Relaxed structures: P63mc CdSe(10-10) on P21/m V2O5(001)

3 cells of CdSe(10-10) on 4 of V2O5(001), with [0001] along [010]; the film is strained by +0.7% and −3.8% in the plane and +1.8% along its normal. The learned potential PET-MAD placed the film on the substrate, for up to three pairs of terminations. DFT then relaxed up to 6 Å on each side of the interface, with the rest of the substrate held and the rest of the film rigid, and the same atoms of each slab alone.

The strained slab of P63mc CdSe(10-10) alone (36 Cd and 36 Se atoms), relaxed in r2SCAN+rVV10:
72
Lattice="7.0981 0 0 0 12.4964 0 0 0 34.56" pbc="T T F"
Se 5.922 2.401 6.867
Se 5.923 6.565 6.865
Se 5.923 10.732 6.867
Cd 1.173 2.4 7.763
Cd 1.174 6.565 7.762
Cd 1.173 10.73 7.763
Cd 5.256 0.318 8.295
Cd 5.256 4.484 8.295
Cd 5.258 8.648 8.295
Se 2.549 0.318 8.472
Se 2.549 4.484 8.472
Se 2.551 8.648 8.472
Se 6.121 0.316 10.838
Se 6.121 4.481 10.838
Se 6.121 8.646 10.838
Cd 1.663 0.319 10.971
Cd 1.663 4.484 10.97
Cd 1.664 8.65 10.97
Se 2.618 2.403 12.241
Cd 5.265 2.397 12.205
Se 2.618 6.569 12.241
Cd 5.265 6.562 12.205
Se 2.618 10.734 12.241
Cd 5.265 10.728 12.205
Cd 1.716 2.403 14.727
Se 6.17 2.398 14.69
Cd 1.716 6.569 14.727
Se 6.17 6.563 14.69
Cd 1.716 10.734 14.727
Se 6.17 10.729 14.69
Cd 5.265 0.314 16.019
Cd 5.265 4.479 16.019
Cd 5.265 8.645 16.019
Se 2.618 0.321 16.056
Se 2.618 4.486 16.056
Se 2.618 8.651 16.056
Cd 1.716 0.321 18.542
Se 6.17 0.315 18.505
Cd 1.716 4.486 18.542
Se 6.17 4.481 18.505
Se 6.17 8.646 18.505
Cd 1.716 8.651 18.542
Cd 5.265 2.397 19.834
Cd 5.265 6.562 19.834
Cd 5.265 10.728 19.834
Se 2.618 2.403 19.871
Se 2.618 6.569 19.871
Se 2.618 10.734 19.871
Se 6.17 2.398 22.319
Se 6.17 6.563 22.319
Se 6.17 10.729 22.319
Cd 1.716 2.403 22.357
Cd 1.716 6.569 22.357
Cd 1.716 10.734 22.357
Cd 5.216 0.313 23.591
Cd 5.216 4.479 23.591
Cd 5.216 8.644 23.591
Se 2.574 0.321 23.723
Se 2.574 4.486 23.723
Se 2.574 8.652 23.723
Se 6.101 0.314 26.091
Se 6.101 4.479 26.091
Se 6.101 8.645 26.091
Cd 1.71 0.316 26.264
Cd 1.71 4.481 26.264
Cd 1.71 8.647 26.264
Cd 4.724 2.396 26.799
Cd 4.724 6.561 26.799
Cd 4.724 10.726 26.799
Se 2.376 2.399 27.694
Se 2.376 6.564 27.694
Se 2.376 10.73 27.694
